Relaxed surfaces of ReS3WBr (P-1)

Miller indices refer to the conventional cell with roughly a = 6.4 Å, b = 6.7 Å, c = 13.2 Å, alpha = 74.5°, beta = 76.4°, gamma = 61.6°. A slab's termination, or an adsorbate's site, needn't be the most stable one. Unless it was free, the lattice is the bulk crystal's, which may come from another functional.

A (001) slab (4 Br, 4 Re, 12 S and 4 W atoms), relaxed in r2SCAN+rVV10 with the first 8 atoms held:
24
Lattice="6.4538 0 0 3.1662 5.8401 0 0 0 24.5008" pbc="T T F"
S 3.98 1.44 10.237
S 7.068 1.595 10.407
S 8.76 4.314 10.603
S 5.442 4.564 10.786
S 5.506 0.424 13.572
S 2.223 0.659 13.729
Br 3.884 3.39 13.816
Br 7.03 3.479 13.892
S 3.929 5.264 7.365
S 7.063 5.506 7.547
S 5.589 2.393 7.75
S 2.223 2.549 7.924
Re 5.747 0.173 9.038
Re 2.115 0.312 9.07
Re 4.089 3.676 9.085
Re 6.911 3.814 9.117
W 4.009 1.113 15.285
W 6.92 1.204 15.296
W 8.835 4.781 15.405
W 5.295 4.872 15.414
Br 2.275 2.503 16.808
Br 5.42 2.59 16.892
S 7.081 5.332 16.973
S 3.796 5.563 17.13
